Relaxed structures from a DFT study of an adlayer of SiCl on Cu(111)

They can include metastable forms and reference structures, such as a clean host or a free molecule. Learned potentials proposed many of the starting structures, and made any amorphous part.

A slab (Cl5Cu64Si5), relaxed in rev-vdW-DF2 with the first 32 atoms held:
74
Lattice="10.2041 0 0 -5.102 8.837 0 0 0 22.5" pbc="T T F"
Cu 1.276 0.736 6
Cu 3.826 0.736 6
Cu 6.378 0.736 6
Cu 8.929 0.736 6
Cu 0 2.946 6
Cu 2.551 2.946 6
Cu 5.102 2.946 6
Cu 7.653 2.946 6
Cu -1.276 5.155 6
Cu 1.275 5.155 6
Cu 3.826 5.155 6
Cu 6.378 5.155 6
Cu -2.551 7.364 6
Cu 0 7.364 6
Cu 2.551 7.364 6
Cu 5.102 7.364 6
Cu 0 0 8.083
Cu 2.551 0 8.083
Cu 5.102 0 8.083
Cu 7.653 0 8.083
Cu -1.276 2.209 8.083
Cu 1.275 2.209 8.083
Cu 3.826 2.209 8.083
Cu 6.378 2.209 8.083
Cu -2.551 4.418 8.083
Cu 0 4.418 8.083
Cu 2.551 4.418 8.083
Cu 5.102 4.418 8.083
Cu -3.827 6.628 8.083
Cu -1.276 6.628 8.083
Cu 1.276 6.628 8.083
Cu 3.826 6.628 8.083
Cu 3.801 3.676 10.131
Cu -2.559 5.912 10.134
Cu 2.511 5.923 10.124
Cu 5.092 5.914 10.124
Cu -3.844 8.128 10.14
Cu -0.045 1.477 10.175
Cu 2.515 1.489 10.151
Cu 5.078 1.491 10.163
Cu 7.629 1.488 10.197
Cu -1.323 3.69 10.177
Cu 1.245 3.702 10.169
Cu 6.333 3.69 10.162
Cu -0.028 5.902 10.152
Cu -1.302 8.121 10.166
Cu 1.254 8.116 10.167
Cu 3.785 8.111 10.166
Cu 3.796 5.188 12.08
Cu 6.313 0.749 12.24
Cu 1.241 0.79 12.213
Cu 3.775 0.752 12.225
Cu -0.072 2.948 12.222
Cu -1.28 5.168 12.218
Cu 1.225 5.181 12.248
Cu 6.412 5.197 12.181
Cu -0.054 7.388 12.228
Cu 5.108 7.439 12.19
Cu 8.866 0.722 12.323
Cu 5.04 2.939 12.318
Cu 2.501 2.957 12.25
Cu 7.568 2.969 12.312
Cu -2.576 7.397 12.262
Cu 2.468 7.39 12.327
Si 3.626 3.684 14.245
Si 5.981 4.069 14.234
Si 2.4 5.786 14.235
Si 6.035 6.467 14.188
Si 3.922 7.625 14.242
Cl -2.744 7.315 15.46
Cl 9.003 0.181 15.782
Cl 2.989 2.394 15.756
Cl 7.129 3.302 15.783
Cl 1.019 5.847 15.798

A slab (Cl5Cu64Si5), relaxed in rev-vdW-DF2 with the first 32 atoms held:
74
Lattice="10.2041 0 0 -5.102 8.837 0 0 0 22.5" pbc="T T F"
Cu 1.276 0.736 6
Cu 3.826 0.736 6
Cu 6.378 0.736 6
Cu 8.929 0.736 6
Cu 0 2.946 6
Cu 2.551 2.946 6
Cu 5.102 2.946 6
Cu 7.653 2.946 6
Cu -1.276 5.155 6
Cu 1.275 5.155 6
Cu 3.826 5.155 6
Cu 6.378 5.155 6
Cu -2.551 7.364 6
Cu 0 7.364 6
Cu 2.551 7.364 6
Cu 5.102 7.364 6
Cu 0 0 8.083
Cu 2.551 0 8.083
Cu 5.102 0 8.083
Cu 7.653 0 8.083
Cu -1.276 2.209 8.083
Cu 1.275 2.209 8.083
Cu 3.826 2.209 8.083
Cu 6.378 2.209 8.083
Cu -2.551 4.418 8.083
Cu 0 4.418 8.083
Cu 2.551 4.418 8.083
Cu 5.102 4.418 8.083
Cu -3.827 6.628 8.083
Cu -1.276 6.628 8.083
Cu 1.276 6.628 8.083
Cu 3.826 6.628 8.083
Cu 7.62 1.468 10.135
Cu -1.303 3.697 10.126
Cu 6.346 3.676 10.132
Cu -2.562 5.921 10.132
Cu -0.012 5.922 10.134
Cu 5.061 5.915 10.111
Cu -0.035 1.485 10.164
Cu 2.519 1.49 10.174
Cu 5.067 1.498 10.186
Cu 1.247 3.706 10.164
Cu 3.804 3.694 10.167
Cu 2.529 5.913 10.156
Cu -3.849 8.114 10.167
Cu -1.315 8.118 10.186
Cu 1.216 8.134 10.2
Cu 3.797 8.108 10.157
Cu 6.344 5.174 12.079
Cu 8.885 0.726 12.22
Cu 1.225 0.777 12.236
Cu 3.771 0.768 12.243
Cu 7.661 2.914 12.175
Cu 2.49 2.968 12.235
Cu -1.245 5.162 12.174
Cu 1.262 5.196 12.22
Cu 3.766 5.182 12.244
Cu 2.482 7.403 12.224
Cu 5.048 7.402 12.245
Cu 6.312 0.797 12.316
Cu -0.033 2.964 12.254
Cu 5.014 2.978 12.326
Cu -2.624 7.424 12.326
Cu -0.085 7.389 12.316
Si 6.467 2.726 14.234
Si -1.633 3.889 14.168
Si 4.944 4.585 14.237
Si -1.676 6.293 14.234
Si 6.158 6.686 14.238
Cl -0.214 3.069 15.463
Cl 6.392 1.338 15.776
Cl 3.568 4.46 15.8
Cl -0.511 7.05 15.776
Cl 5.582 7.941 15.803

A slab (Cl5Cu64Si5), relaxed in rev-vdW-DF2 with the first 32 atoms held:
74
Lattice="10.2041 0 0 -5.102 8.837 0 0 0 22.5" pbc="T T F"
Cu 1.276 0.736 6
Cu 3.826 0.736 6
Cu 6.378 0.736 6
Cu 8.929 0.736 6
Cu 0 2.946 6
Cu 2.551 2.946 6
Cu 5.102 2.946 6
Cu 7.653 2.946 6
Cu -1.276 5.155 6
Cu 1.275 5.155 6
Cu 3.826 5.155 6
Cu 6.378 5.155 6
Cu -2.551 7.364 6
Cu 0 7.364 6
Cu 2.551 7.364 6
Cu 5.102 7.364 6
Cu 0 0 8.083
Cu 2.551 0 8.083
Cu 5.102 0 8.083
Cu 7.653 0 8.083
Cu -1.276 2.209 8.083
Cu 1.275 2.209 8.083
Cu 3.826 2.209 8.083
Cu 6.378 2.209 8.083
Cu -2.551 4.418 8.083
Cu 0 4.418 8.083
Cu 2.551 4.418 8.083
Cu 5.102 4.418 8.083
Cu -3.827 6.628 8.083
Cu -1.276 6.628 8.083
Cu 1.276 6.628 8.083
Cu 3.826 6.628 8.083
Cu -0.024 1.481 10.144
Cu 5.071 1.491 10.146
Cu 3.779 3.703 10.132
Cu 2.519 5.905 10.147
Cu 1.25 8.097 10.13
Cu 2.527 1.489 10.185
Cu 7.64 1.507 10.152
Cu -1.302 3.696 10.163
Cu 1.251 3.695 10.157
Cu 6.377 3.7 10.158
Cu -2.576 5.915 10.156
Cu -0.029 5.911 10.151
Cu 5.083 5.893 10.169
Cu -3.855 8.116 10.156
Cu -1.296 8.124 10.181
Cu 3.795 8.127 10.165
Cu 6.362 0.703 12.125
Cu 5.025 3.028 12.147
Cu 1.213 0.716 12.229
Cu -0.025 2.873 12.191
Cu -1.353 5.233 12.209
Cu 1.292 5.225 12.227
Cu 3.782 5.207 12.221
Cu -2.627 7.38 12.228
Cu 2.535 7.375 12.218
Cu 5.056 7.381 12.23
Cu 3.732 0.734 12.321
Cu 8.873 0.746 12.286
Cu 6.332 5.165 12.292
Cu -0.05 7.388 12.325
Cu 2.489 2.958 12.358
Cu 7.668 2.991 12.38
Si -0.033 4.383 13.86
Si 5.225 0.196 14.183
Si 7.363 1.4 14.204
Si 4.007 2.256 14.192
Si 6.144 3.468 14.221
Cl 6.256 4.89 15.735
Cl 8.589 0.772 15.763
Cl 2.924 2.67 15.918
Cl -0.251 4.262 15.894
Cl -0.089 7.82 15.858

A slab (Cl5Cu64Si5), relaxed in rev-vdW-DF2 with the first 32 atoms held:
74
Lattice="10.2041 0 0 -5.102 8.837 0 0 0 22.5" pbc="T T F"
Cu 1.276 0.736 6
Cu 3.826 0.736 6
Cu 6.378 0.736 6
Cu 8.929 0.736 6
Cu 0 2.946 6
Cu 2.551 2.946 6
Cu 5.102 2.946 6
Cu 7.653 2.946 6
Cu -1.276 5.155 6
Cu 1.275 5.155 6
Cu 3.826 5.155 6
Cu 6.378 5.155 6
Cu -2.551 7.364 6
Cu 0 7.364 6
Cu 2.551 7.364 6
Cu 5.102 7.364 6
Cu 0 0 8.083
Cu 2.551 0 8.083
Cu 5.102 0 8.083
Cu 7.653 0 8.083
Cu -1.276 2.209 8.083
Cu 1.275 2.209 8.083
Cu 3.826 2.209 8.083
Cu 6.378 2.209 8.083
Cu -2.551 4.418 8.083
Cu 0 4.418 8.083
Cu 2.551 4.418 8.083
Cu 5.102 4.418 8.083
Cu -3.827 6.628 8.083
Cu -1.276 6.628 8.083
Cu 1.276 6.628 8.083
Cu 3.826 6.628 8.083
Cu 5.07 1.486 10.147
Cu 3.801 3.678 10.13
Cu -2.575 5.898 10.143
Cu 2.52 5.909 10.145
Cu 1.228 8.121 10.131
Cu -0.025 1.496 10.156
Cu 2.521 1.491 10.151
Cu 7.634 1.474 10.169
Cu -1.304 3.696 10.156
Cu 1.255 3.705 10.181
Cu 6.345 3.709 10.166
Cu -0.024 5.907 10.185
Cu 5.088 5.925 10.151
Cu -3.853 8.114 10.163
Cu -1.301 8.113 10.157
Cu 3.826 8.118 10.158
Cu 3.811 5.121 12.124
Cu 2.473 7.446 12.146
Cu 1.197 0.815 12.209
Cu 3.842 0.804 12.228
Cu 6.331 0.787 12.221
Cu -0.077 2.96 12.228
Cu 5.085 2.955 12.218
Cu 7.606 2.961 12.23
Cu -1.339 5.133 12.229
Cu -2.576 7.289 12.19
Cu 8.882 0.746 12.292
Cu 2.5 2.968 12.324
Cu 1.18 5.151 12.32
Cu 6.321 5.164 12.287
Cu -0.062 7.376 12.359
Cu 5.116 7.409 12.381
Si -2.586 8.797 13.86
Si 2.675 4.612 14.18
Si 4.811 5.821 14.203
Si 1.456 6.671 14.191
Si 3.589 7.889 14.22
Cl 8.802 0.472 15.735
Cl 6.031 5.195 15.768
Cl 2.468 3.4 15.855
Cl 0.373 7.073 15.92
Cl -2.797 8.679 15.895

A slab (Cl6Cu64Si6), relaxed in rev-vdW-DF2 with the first 32 atoms held:
76
Lattice="10.2041 0 0 -5.102 8.837 0 0 0 22.5" pbc="T T F"
Cu 1.276 0.736 6
Cu 3.826 0.736 6
Cu 6.378 0.736 6
Cu 8.929 0.736 6
Cu 0 2.946 6
Cu 2.551 2.946 6
Cu 5.102 2.946 6
Cu 7.653 2.946 6
Cu -1.276 5.155 6
Cu 1.275 5.155 6
Cu 3.826 5.155 6
Cu 6.378 5.155 6
Cu -2.551 7.364 6
Cu 0 7.364 6
Cu 2.551 7.364 6
Cu 5.102 7.364 6
Cu 0 0 8.083
Cu 2.551 0 8.083
Cu 5.102 0 8.083
Cu 7.653 0 8.083
Cu -1.276 2.209 8.083
Cu 1.275 2.209 8.083
Cu 3.826 2.209 8.083
Cu 6.378 2.209 8.083
Cu -2.551 4.418 8.083
Cu 0 4.418 8.083
Cu 2.551 4.418 8.083
Cu 5.102 4.418 8.083
Cu -3.827 6.628 8.083
Cu -1.276 6.628 8.083
Cu 1.276 6.628 8.083
Cu 3.826 6.628 8.083
Cu 2.512 5.888 10.148
Cu 5.083 5.891 10.138
Cu -3.855 8.128 10.108
Cu -1.3 8.129 10.129
Cu 1.265 8.12 10.14
Cu 3.786 8.132 10.12
Cu -0.024 1.484 10.182
Cu 2.531 1.479 10.198
Cu 5.082 1.485 10.177
Cu 7.616 1.497 10.16
Cu -1.308 3.7 10.173
Cu 1.247 3.704 10.178
Cu 3.798 3.716 10.186
Cu 6.348 3.696 10.17
Cu -2.575 5.918 10.168
Cu -0.042 5.897 10.155
Cu 5.062 7.396 12.091
Cu -0.033 2.959 12.234
Cu 2.506 2.976 12.232
Cu 5.049 2.993 12.232
Cu 2.516 7.323 12.183
Cu -0.045 7.4 12.152
Cu -2.597 7.476 12.177
Cu 1.237 0.752 12.325
Cu 3.83 0.774 12.317
Cu 6.357 0.792 12.292
Cu 8.869 0.793 12.263
Cu 7.61 2.977 12.253
Cu -1.339 5.164 12.295
Cu 1.183 5.185 12.308
Cu 3.777 5.196 12.32
Cu 6.35 5.158 12.27
Si 3.932 6.932 14.18
Si -4.007 7.848 14.18
Si 7.736 0.103 14.29
Si -2.697 5.851 14.289
Si -0.357 6.228 14.253
Si 0.299 8.549 14.252
Cl 4.484 0.997 15.61
Cl 0.538 4.952 15.633
Cl 1.248 0.289 15.817
Cl 3.78 5.664 15.824
Cl 8.159 1.352 15.896
Cl 7.074 4.584 15.878

A slab (Cl6Cu64Si6), relaxed in rev-vdW-DF2 with the first 32 atoms held:
76
Lattice="10.2041 0 0 -5.102 8.837 0 0 0 22.5" pbc="T T F"
Cu 1.276 0.736 6
Cu 3.826 0.736 6
Cu 6.378 0.736 6
Cu 8.929 0.736 6
Cu 0 2.946 6
Cu 2.551 2.946 6
Cu 5.102 2.946 6
Cu 7.653 2.946 6
Cu -1.276 5.155 6
Cu 1.275 5.155 6
Cu 3.826 5.155 6
Cu 6.378 5.155 6
Cu -2.551 7.364 6
Cu 0 7.364 6
Cu 2.551 7.364 6
Cu 5.102 7.364 6
Cu 0 0 8.083
Cu 2.551 0 8.083
Cu 5.102 0 8.083
Cu 7.653 0 8.083
Cu -1.276 2.209 8.083
Cu 1.275 2.209 8.083
Cu 3.826 2.209 8.083
Cu 6.378 2.209 8.083
Cu -2.551 4.418 8.083
Cu 0 4.418 8.083
Cu 2.551 4.418 8.083
Cu 5.102 4.418 8.083
Cu -3.827 6.628 8.083
Cu -1.276 6.628 8.083
Cu 1.276 6.628 8.083
Cu 3.826 6.628 8.083
Cu -0.047 5.894 10.108
Cu 2.526 5.89 10.116
Cu 5.094 5.923 10.118
Cu -1.305 8.134 10.119
Cu 3.806 8.128 10.135
Cu -0.05 1.487 10.202
Cu 2.548 1.497 10.196
Cu 5.082 1.496 10.217
Cu 7.61 1.467 10.177
Cu -1.294 3.666 10.184
Cu 1.256 3.67 10.15
Cu 3.792 3.689 10.16
Cu 6.345 3.687 10.171
Cu -2.572 5.91 10.152
Cu -3.854 8.148 10.151
Cu 1.241 8.122 10.152
Cu 1.211 5.201 12.146
Cu 1.248 0.783 12.237
Cu 7.594 2.952 12.231
Cu -1.356 5.141 12.223
Cu 3.85 5.244 12.155
Cu 6.354 5.18 12.184
Cu -0.115 7.334 12.156
Cu -2.613 7.402 12.175
Cu 2.536 7.386 12.158
Cu 5.103 7.436 12.216
Cu 3.812 0.725 12.33
Cu 6.303 0.772 12.347
Cu 8.848 0.784 12.332
Cu 0.002 2.957 12.34
Cu 2.538 2.965 12.334
Cu 5.028 3.013 12.329
Si 0.088 5.935 14.186
Si 3.678 6.631 14.188
Si 1.328 3.816 14.289
Si 3.66 4.218 14.254
Si 0.089 8.35 14.257
Si 2.423 8.745 14.29
Cl -1.765 5.256 15.026
Cl 5.52 7.318 15.038
Cl 3.958 0.169 15.795
Cl 4.9 3.552 15.783
Cl 8.073 0.984 15.982
Cl 0.797 2.746 15.991

A slab (Cl6Cu64Si6), relaxed in rev-vdW-DF2 with the first 32 atoms held:
76
Lattice="10.2041 0 0 -5.102 8.837 0 0 0 22.5" pbc="T T F"
Cu 1.276 0.736 6
Cu 3.826 0.736 6
Cu 6.378 0.736 6
Cu 8.929 0.736 6
Cu 0 2.946 6
Cu 2.551 2.946 6
Cu 5.102 2.946 6
Cu 7.653 2.946 6
Cu -1.276 5.155 6
Cu 1.275 5.155 6
Cu 3.826 5.155 6
Cu 6.378 5.155 6
Cu -2.551 7.364 6
Cu 0 7.364 6
Cu 2.551 7.364 6
Cu 5.102 7.364 6
Cu 0 0 8.083
Cu 2.551 0 8.083
Cu 5.102 0 8.083
Cu 7.653 0 8.083
Cu -1.276 2.209 8.083
Cu 1.275 2.209 8.083
Cu 3.826 2.209 8.083
Cu 6.378 2.209 8.083
Cu -2.551 4.418 8.083
Cu 0 4.418 8.083
Cu 2.551 4.418 8.083
Cu 5.102 4.418 8.083
Cu -3.827 6.628 8.083
Cu -1.276 6.628 8.083
Cu 1.276 6.628 8.083
Cu 3.826 6.628 8.083
Cu 3.807 3.668 10.145
Cu -2.567 5.906 10.144
Cu 2.512 5.923 10.139
Cu 5.084 5.907 10.13
Cu -3.843 8.124 10.146
Cu -0.041 1.478 10.17
Cu 2.517 1.487 10.154
Cu 5.074 1.486 10.153
Cu 7.646 1.499 10.155
Cu -1.317 3.692 10.17
Cu 1.25 3.704 10.169
Cu 6.335 3.682 10.176
Cu -0.029 5.904 10.153
Cu -1.305 8.115 10.153
Cu 1.248 8.108 10.159
Cu 3.779 8.11 10.176
Cu 3.786 5.169 12.111
Cu 3.715 0.75 12.224
Cu 1.22 0.786 12.22
Cu 6.42 0.81 12.155
Cu -0.062 2.953 12.225
Cu -1.297 5.149 12.21
Cu 6.386 5.179 12.196
Cu -0.084 7.329 12.24
Cu 5.086 7.426 12.202
Cu 8.896 0.728 12.32
Cu 2.5 2.965 12.258
Cu 7.593 2.991 12.315
Cu 1.224 5.178 12.261
Cu -2.601 7.374 12.291
Cu 5.048 2.897 12.414
Cu 2.439 7.409 12.412
Si 5.165 0.104 13.863
Si 6.05 6.468 14.201
Si 3.647 3.713 14.276
Si 6.012 4.076 14.284
Si 2.412 5.779 14.266
Si 3.951 7.619 14.285
Cl -2.815 7.272 15.589
Cl 2.776 2.485 15.724
Cl 9.104 0.229 15.774
Cl 7.282 3.395 15.781
Cl 1.019 5.662 15.816
Cl 5.441 0.239 15.884

A slab (Cl7Cu64Si7), relaxed in rev-vdW-DF2 with the first 32 atoms held:
78
Lattice="10.2041 0 0 -5.102 8.837 0 0 0 22.5" pbc="T T F"
Cu 1.276 0.736 6
Cu 3.826 0.736 6
Cu 6.378 0.736 6
Cu 8.929 0.736 6
Cu 0 2.946 6
Cu 2.551 2.946 6
Cu 5.102 2.946 6
Cu 7.653 2.946 6
Cu -1.276 5.155 6
Cu 1.275 5.155 6
Cu 3.826 5.155 6
Cu 6.378 5.155 6
Cu -2.551 7.364 6
Cu 0 7.364 6
Cu 2.551 7.364 6
Cu 5.102 7.364 6
Cu 0 0 8.083
Cu 2.551 0 8.083
Cu 5.102 0 8.083
Cu 7.653 0 8.083
Cu -1.276 2.209 8.083
Cu 1.275 2.209 8.083
Cu 3.826 2.209 8.083
Cu 6.378 2.209 8.083
Cu -2.551 4.418 8.083
Cu 0 4.418 8.083
Cu 2.551 4.418 8.083
Cu 5.102 4.418 8.083
Cu -3.827 6.628 8.083
Cu -1.276 6.628 8.083
Cu 1.276 6.628 8.083
Cu 3.826 6.628 8.083
Cu -0.018 1.482 10.145
Cu 2.507 1.497 10.131
Cu 5.069 1.512 10.14
Cu 7.629 1.492 10.137
Cu -2.559 5.923 10.137
Cu 2.518 5.909 10.149
Cu -1.292 8.107 10.137
Cu -1.3 3.691 10.164
Cu 1.246 3.708 10.162
Cu 3.812 3.676 10.191
Cu 6.343 3.672 10.203
Cu -0.025 5.907 10.155
Cu 5.076 5.906 10.161
Cu -3.871 8.077 10.165
Cu 1.264 8.136 10.171
Cu 3.811 8.075 10.196
Cu 3.78 0.769 12.107
Cu 6.464 5.209 12.146
Cu 1.2 0.669 12.184
Cu 8.883 0.743 12.158
Cu 6.324 0.861 12.195
Cu -1.285 5.205 12.223
Cu 3.678 5.153 12.18
Cu -0.029 7.382 12.235
Cu -0.019 3.008 12.269
Cu 2.468 2.967 12.272
Cu 7.669 2.986 12.325
Cu 1.207 5.196 12.261
Cu -2.589 7.407 12.298
Cu 2.489 7.369 12.305
Cu 5.047 2.984 12.571
Cu 5.007 7.32 12.649
Si 5.121 5.022 13.897
Si 2.579 0.232 14.156
Si -1.122 2.082 14.203
Si 1.148 7.991 14.238
Si 4.882 1.132 14.261
Si 1.259 2.246 14.267
Si 3.473 8.552 14.34
Cl 8.253 3.235 15.725
Cl 0.703 6.685 15.795
Cl -2.686 7.746 15.757
Cl 1.838 3.443 15.87
Cl 5.171 5.053 15.927
Cl 5.05 1.764 16.246
Cl 4.091 8.137 16.291

A slab (Cl7Cu64Si7), relaxed in rev-vdW-DF2 with the first 32 atoms held:
78
Lattice="10.2041 0 0 -5.102 8.837 0 0 0 22.5" pbc="T T F"
Cu 1.276 0.736 6
Cu 3.826 0.736 6
Cu 6.378 0.736 6
Cu 8.929 0.736 6
Cu 0 2.946 6
Cu 2.551 2.946 6
Cu 5.102 2.946 6
Cu 7.653 2.946 6
Cu -1.276 5.155 6
Cu 1.275 5.155 6
Cu 3.826 5.155 6
Cu 6.378 5.155 6
Cu -2.551 7.364 6
Cu 0 7.364 6
Cu 2.551 7.364 6
Cu 5.102 7.364 6
Cu 0 0 8.083
Cu 2.551 0 8.083
Cu 5.102 0 8.083
Cu 7.653 0 8.083
Cu -1.276 2.209 8.083
Cu 1.275 2.209 8.083
Cu 3.826 2.209 8.083
Cu 6.378 2.209 8.083
Cu -2.551 4.418 8.083
Cu 0 4.418 8.083
Cu 2.551 4.418 8.083
Cu 5.102 4.418 8.083
Cu -3.827 6.628 8.083
Cu -1.276 6.628 8.083
Cu 1.276 6.628 8.083
Cu 3.826 6.628 8.083
Cu 3.791 3.673 10.15
Cu -0.039 5.914 10.121
Cu 2.523 5.897 10.115
Cu 5.091 5.917 10.118
Cu -3.842 8.134 10.13
Cu -1.31 8.134 10.129
Cu -0.018 1.496 10.179
Cu 2.521 1.476 10.232
Cu 5.076 1.498 10.188
Cu 7.631 1.482 10.162
Cu -1.28 3.676 10.206
Cu 1.264 3.671 10.155
Cu 6.351 3.677 10.179
Cu -2.57 5.898 10.164
Cu 1.251 8.13 10.156
Cu 3.793 8.12 10.171
Cu 1.2 5.191 12.131
Cu 3.834 5.217 12.12
Cu 8.906 0.832 12.242
Cu 6.363 5.162 12.212
Cu -2.594 7.387 12.198
Cu -0.108 7.398 12.182
Cu 2.485 7.354 12.197
Cu 5.142 7.369 12.168
Cu 3.81 0.735 12.312
Cu 6.325 0.812 12.286
Cu 2.514 2.912 12.339
Cu 5.027 3.005 12.323
Cu 7.62 2.967 12.276
Cu -1.332 5.175 12.268
Cu 1.215 0.721 12.357
Cu 0.021 2.986 12.372
Si 3.791 4.079 14.169
Si 0.218 6.065 14.174
Si 4.767 8.443 14.197
Si 7.705 0.678 14.293
Si 1.402 3.888 14.288
Si 3.38 6.504 14.256
Si 0.465 8.446 14.26
Cl -1.596 5.612 15.191
Cl 4.257 0.359 15.688
Cl 7.746 2.12 15.781
Cl 4.807 3.699 15.93
Cl -4.265 8.628 15.894
Cl 0.846 3.13 16.133
Cl 2.766 6.575 16.313

A slab (Cl7Cu64Si7), relaxed in rev-vdW-DF2 with the first 32 atoms held:
78
Lattice="10.2041 0 0 -5.102 8.837 0 0 0 22.5" pbc="T T F"
Cu 1.276 0.736 6
Cu 3.826 0.736 6
Cu 6.378 0.736 6
Cu 8.929 0.736 6
Cu 0 2.946 6
Cu 2.551 2.946 6
Cu 5.102 2.946 6
Cu 7.653 2.946 6
Cu -1.276 5.155 6
Cu 1.275 5.155 6
Cu 3.826 5.155 6
Cu 6.378 5.155 6
Cu -2.551 7.364 6
Cu 0 7.364 6
Cu 2.551 7.364 6
Cu 5.102 7.364 6
Cu 0 0 8.083
Cu 2.551 0 8.083
Cu 5.102 0 8.083
Cu 7.653 0 8.083
Cu -1.276 2.209 8.083
Cu 1.275 2.209 8.083
Cu 3.826 2.209 8.083
Cu 6.378 2.209 8.083
Cu -2.551 4.418 8.083
Cu 0 4.418 8.083
Cu 2.551 4.418 8.083
Cu 5.102 4.418 8.083
Cu -3.827 6.628 8.083
Cu -1.276 6.628 8.083
Cu 1.276 6.628 8.083
Cu 3.826 6.628 8.083
Cu 5.071 1.484 10.148
Cu 7.628 1.494 10.115
Cu -1.292 3.707 10.129
Cu 3.781 3.707 10.134
Cu 2.519 5.907 10.132
Cu 1.215 8.111 10.125
Cu 3.815 8.115 10.129
Cu -0.048 1.484 10.183
Cu 2.522 1.497 10.17
Cu 1.253 3.71 10.205
Cu 6.342 3.712 10.163
Cu -2.583 5.908 10.182
Cu -0.036 5.9 10.213
Cu 5.075 5.89 10.173
Cu -3.844 8.113 10.171
Cu -1.307 8.12 10.159
Cu 2.51 7.423 12.101
Cu 1.204 0.759 12.224
Cu 6.367 0.8 12.172
Cu 7.64 2.929 12.158
Cu -0.036 2.972 12.226
Cu 5.033 2.995 12.191
Cu 3.754 5.171 12.235
Cu 5.075 7.398 12.233
Cu 3.762 0.734 12.25
Cu 8.866 0.747 12.309
Cu 2.514 2.956 12.295
Cu -1.343 5.15 12.297
Cu -2.583 7.397 12.266
Cu -0.09 7.37 12.286
Cu 1.257 5.207 12.355
Cu 6.327 5.232 12.35
Si 7.541 4.022 14.133
Si 4.06 2.11 14.216
Si 2.551 6.202 14.23
Si 2.166 8.613 14.182
Si 4.959 5.874 14.292
Si -0.219 8.702 14.295
Si 5.477 3.738 15.225
Cl 2.25 2.147 15.304
Cl 5.84 7.333 15.519
Cl -1.26 4.43 15.597
Cl 8.211 0.805 15.746
Cl -0.977 7.858 16.041
Cl 1.874 5.508 16.079
Cl 5.505 3.627 17.291

A slab (Cl8Cu64Si8), relaxed in rev-vdW-DF2 with the first 32 atoms held:
80
Lattice="10.2041 0 0 -5.102 8.837 0 0 0 22.5" pbc="T T F"
Cu 1.276 0.736 6
Cu 3.826 0.736 6
Cu 6.378 0.736 6
Cu 8.929 0.736 6
Cu 0 2.946 6
Cu 2.551 2.946 6
Cu 5.102 2.946 6
Cu 7.653 2.946 6
Cu -1.276 5.155 6
Cu 1.275 5.155 6
Cu 3.826 5.155 6
Cu 6.378 5.155 6
Cu -2.551 7.364 6
Cu 0 7.364 6
Cu 2.551 7.364 6
Cu 5.102 7.364 6
Cu 0 0 8.083
Cu 2.551 0 8.083
Cu 5.102 0 8.083
Cu 7.653 0 8.083
Cu -1.276 2.209 8.083
Cu 1.275 2.209 8.083
Cu 3.826 2.209 8.083
Cu 6.378 2.209 8.083
Cu -2.551 4.418 8.083
Cu 0 4.418 8.083
Cu 2.551 4.418 8.083
Cu 5.102 4.418 8.083
Cu -3.827 6.628 8.083
Cu -1.276 6.628 8.083
Cu 1.276 6.628 8.083
Cu 3.826 6.628 8.083
Cu 7.627 1.472 10.12
Cu -1.313 3.723 10.129
Cu 1.245 3.706 10.121
Cu 3.782 3.703 10.143
Cu 6.347 3.698 10.124
Cu 1.237 8.093 10.147
Cu 3.806 8.11 10.147
Cu -0.011 1.484 10.152
Cu 2.545 1.496 10.178
Cu 5.063 1.482 10.153
Cu -2.573 5.912 10.155
Cu -0.048 5.916 10.21
Cu 2.507 5.902 10.191
Cu 5.074 5.911 10.164
Cu -3.844 8.123 10.184
Cu -1.307 8.13 10.208
Cu 7.613 2.946 12.14
Cu -0.088 2.979 12.132
Cu 8.941 0.741 12.228
Cu 6.366 0.752 12.164
Cu 2.463 3.015 12.233
Cu 5.029 2.965 12.183
Cu 3.765 5.18 12.247
Cu 6.363 5.181 12.198
Cu 2.517 7.388 12.213
Cu 5.073 7.405 12.225
Cu 1.284 0.754 12.283
Cu 1.183 5.171 12.319
Cu -2.588 7.368 12.263
Cu -0.045 7.407 12.311
Cu 3.776 0.795 12.411
Cu -1.341 5.192 12.351
Si 5.207 4.248 14.154
Si 5.468 0.786 14.276
Si 7.873 0.975 14.277
Si 2.221 1.788 14.345
Si 0.792 3.723 14.275
Si -2.721 4.892 14.33
Cl 4.184 6.028 14.736
Si -1.412 3.046 15.033
Cl -0.073 7.775 15.162
Si 4.264 2.453 15.342
Cl 1.346 0.488 15.726
Cl 1.338 4.892 15.931
Cl 3.129 8.582 15.942
Cl -2.729 6.173 15.974
Cl -1.448 3.003 17.115
Cl 4.378 2.533 17.403
